Relaxed surfaces of CTc4 (R-3m)

Miller indices refer to the conventional cell with roughly a = 2.8 Å, c = 27.6 Å. A slab's termination, or an adsorbate's site, needn't be the most stable one. Unless it was free, the lattice is the bulk crystal's, which may come from another functional.

A (10-11) slab (6 C and 24 Tc atoms), relaxed in r2SCAN:
30
Lattice="2.8116 0 0 -1.4058 9.165 0 0 0 27.9488" pbc="T T F"
Tc 0 7.768 7.316
C 0 0.01 7.608
Tc 0 3.524 7.847
Tc 1.406 5.654 8.351
Tc 1.406 1.253 8.468
Tc 1.406 8 9.588
Tc 1.406 3.688 10.059
C 1.406 0.225 10.239
Tc 0 5.903 10.681
Tc 0 1.595 11.008
Tc 0 8.216 12.061
Tc 0 3.898 12.483
C 0 0.43 12.74
Tc 1.406 6.128 13.098
Tc 1.406 1.817 13.451
Tc 1.406 8.426 14.498
Tc 1.406 4.115 14.851
C 1.406 0.649 15.209
Tc 0 6.345 15.465
Tc 0 2.027 15.888
Tc 0 8.648 16.941
Tc 0 4.34 17.268
C 0 0.853 17.709
Tc 1.406 6.556 17.89
Tc 1.406 2.243 18.361
Tc 1.406 8.99 19.481
Tc 1.406 4.589 19.598
Tc 0 6.72 20.102
C 1.406 1.068 20.341
Tc 0 2.475 20.633

A (10-17) slab (6 C and 24 Tc atoms), relaxed in r2SCAN:
30
Lattice="2.8116 0 0 -1.4058 10.7525 0 0 0 25.2137" pbc="T T F"
C 1.406 2.847 7.222
Tc 1.406 9.55 7.39
Tc 0 1.354 7.464
Tc 0 4.309 7.491
Tc 0 7.341 7.806
Tc 1.406 0.049 9.362
Tc 1.406 2.698 9.444
C 0 4.247 9.414
Tc 1.406 5.901 9.465
Tc 1.406 8.568 9.735
Tc 0 1.354 11.375
Tc 0 4.038 11.53
C 1.406 5.589 11.527
Tc 0 7.143 11.605
Tc 0 9.846 11.833
Tc 1.406 2.653 13.38
Tc 1.406 5.357 13.608
C 0 6.91 13.687
Tc 1.406 8.461 13.684
Tc 0 0.393 13.839
Tc 0 3.931 15.479
Tc 0 6.598 15.749
C 1.406 8.252 15.8
Tc 0 9.801 15.769
Tc 1.406 1.698 15.852
Tc 1.406 5.158 17.407
Tc 0 0.393 17.749
Tc 1.406 8.19 17.723
Tc 0 2.949 17.824
C 0 9.652 17.992

A (10-14) slab (12 C and 48 Tc atoms), relaxed in r2SCAN:
60
Lattice="2.8116 0 0 0 19.3781 0 0 0 28.255" pbc="T T F"
Tc 0 3.373 7.499
Tc 1.406 5.549 7.503
Tc 1.406 8.058 8.076
C 0 9.557 8.142
Tc 1.406 17.878 8.145
C 0 19.307 8.087
Tc 1.406 1.35 8.634
Tc 1.406 10.927 8.723
Tc 1.406 4.113 9.588
Tc 1.406 13.804 9.628
Tc 0 16.066 9.646
Tc 0 6.366 9.673
Tc 0 8.936 10.295
Tc 0 18.63 10.297
C 1.406 0.773 10.597
C 1.406 10.452 10.592
Tc 0 2.287 11.006
Tc 0 12.057 10.989
Tc 0 14.596 11.802
Tc 0 4.918 11.89
Tc 1.406 7.213 11.917
Tc 1.406 16.895 11.86
Tc 1.406 0.107 12.636
Tc 1.406 9.798 12.622
C 0 11.308 12.941
C 0 1.615 12.961
Tc 1.406 3.139 13.312
Tc 1.406 12.825 13.319
Tc 1.406 5.728 14.122
Tc 1.406 15.406 14.105
Tc 0 17.729 14.133
Tc 0 8.052 14.15
Tc 0 0.94 14.943
Tc 0 10.632 14.936
C 1.406 2.465 15.294
C 1.406 12.149 15.314
Tc 0 3.973 15.619
Tc 0 13.66 15.633
Tc 0 16.245 16.338
Tc 0 6.563 16.395
Tc 1.406 18.539 16.365
Tc 1.406 8.861 16.453
Tc 1.406 1.792 17.249
Tc 1.406 11.4 17.266
C 0 3.306 17.658
C 0 13.006 17.663
Tc 1.406 4.828 17.958
Tc 1.406 14.522 17.96
Tc 1.406 7.392 18.609
Tc 0 9.653 18.627
Tc 1.406 17.091 18.582
Tc 0 19.344 18.667
Tc 0 12.53 19.532
Tc 0 2.73 19.621
Tc 0 5.58 20.11
C 1.406 13.9 20.113
C 1.406 4.15 20.168
Tc 0 15.399 20.179
Tc 1.406 0.706 20.756
Tc 0 17.909 20.752

A (0001) slab (2 C and 8 Tc atoms), relaxed in r2SCAN:
10
Lattice="2.8116 0 0 -1.4058 2.4349 0 0 0 30.5656" pbc="T T F"
Tc 0 0 7.339
Tc 1.406 0.812 9.361
C 0 0 10.731
Tc 0 1.623 12.032
Tc 0 0 14.222
Tc 0 1.623 16.343
Tc 0 0 18.533
C 0 1.623 19.835
Tc 1.406 0.812 21.205
Tc 0 1.623 23.227

A (01-12) slab (6 C and 24 Tc atoms), relaxed in r2SCAN:
30
Lattice="2.8116 0 0 0 9.2721 0 0 0 28.4884" pbc="T T F"
Tc 0 7.599 7.349
Tc 1.406 5.318 7.868
C 1.406 8.894 7.956
Tc 1.406 3.04 8.999
Tc 0 0.633 9.078
Tc 1.406 7.228 9.573
Tc 0 4.975 10.161
C 0 8.464 10.546
Tc 0 2.586 11.273
Tc 1.406 0.308 11.626
Tc 0 6.863 12.033
Tc 1.406 4.549 12.477
C 1.406 8.012 13.028
Tc 1.406 2.151 13.632
Tc 0 9.158 14.058
Tc 1.406 6.402 14.43
Tc 0 4.137 14.857
C 0 7.549 15.461
Tc 0 1.739 16.011
Tc 1.406 8.697 16.456
Tc 0 5.98 16.863
Tc 1.406 3.702 17.216
C 1.406 7.096 17.942
Tc 1.406 1.313 18.327
Tc 0 8.332 18.915
Tc 1.406 5.655 19.411
Tc 0 3.248 19.489
C 0 6.667 20.532
Tc 0 0.97 20.62
Tc 1.406 7.961 21.14

A (1 0 -1 10) slab (6 C and 24 Tc atoms), relaxed in r2SCAN:
30
Lattice="2.8116 0 0 0 12.2152 0 0 0 24.5479" pbc="T T F"
Tc 0 2.551 7.446
C 1.406 10.421 7.532
Tc 0 11.918 7.577
Tc 0 8.994 8.01
Tc 0 6.39 8.393
Tc 1.406 4.177 9.017
Tc 1.406 1.524 9.271
C 0 12.105 9.503
Tc 1.406 10.59 9.766
Tc 1.406 8.006 10.089
Tc 0 5.839 10.818
Tc 0 3.167 11.116
C 1.406 1.599 11.358
Tc 0 0.075 11.604
Tc 0 9.619 11.887
Tc 1.406 7.45 12.661
Tc 1.406 4.778 12.944
C 0 3.254 13.19
Tc 1.406 1.687 13.431
Tc 1.406 11.229 13.73
Tc 0 9.063 14.459
Tc 0 6.479 14.782
C 1.406 4.964 15.045
Tc 0 3.33 15.276
Tc 0 0.677 15.531
Tc 1.406 10.679 16.155
Tc 1.406 8.075 16.538
Tc 1.406 5.151 16.971
C 0 6.648 17.016
Tc 1.406 2.303 17.102
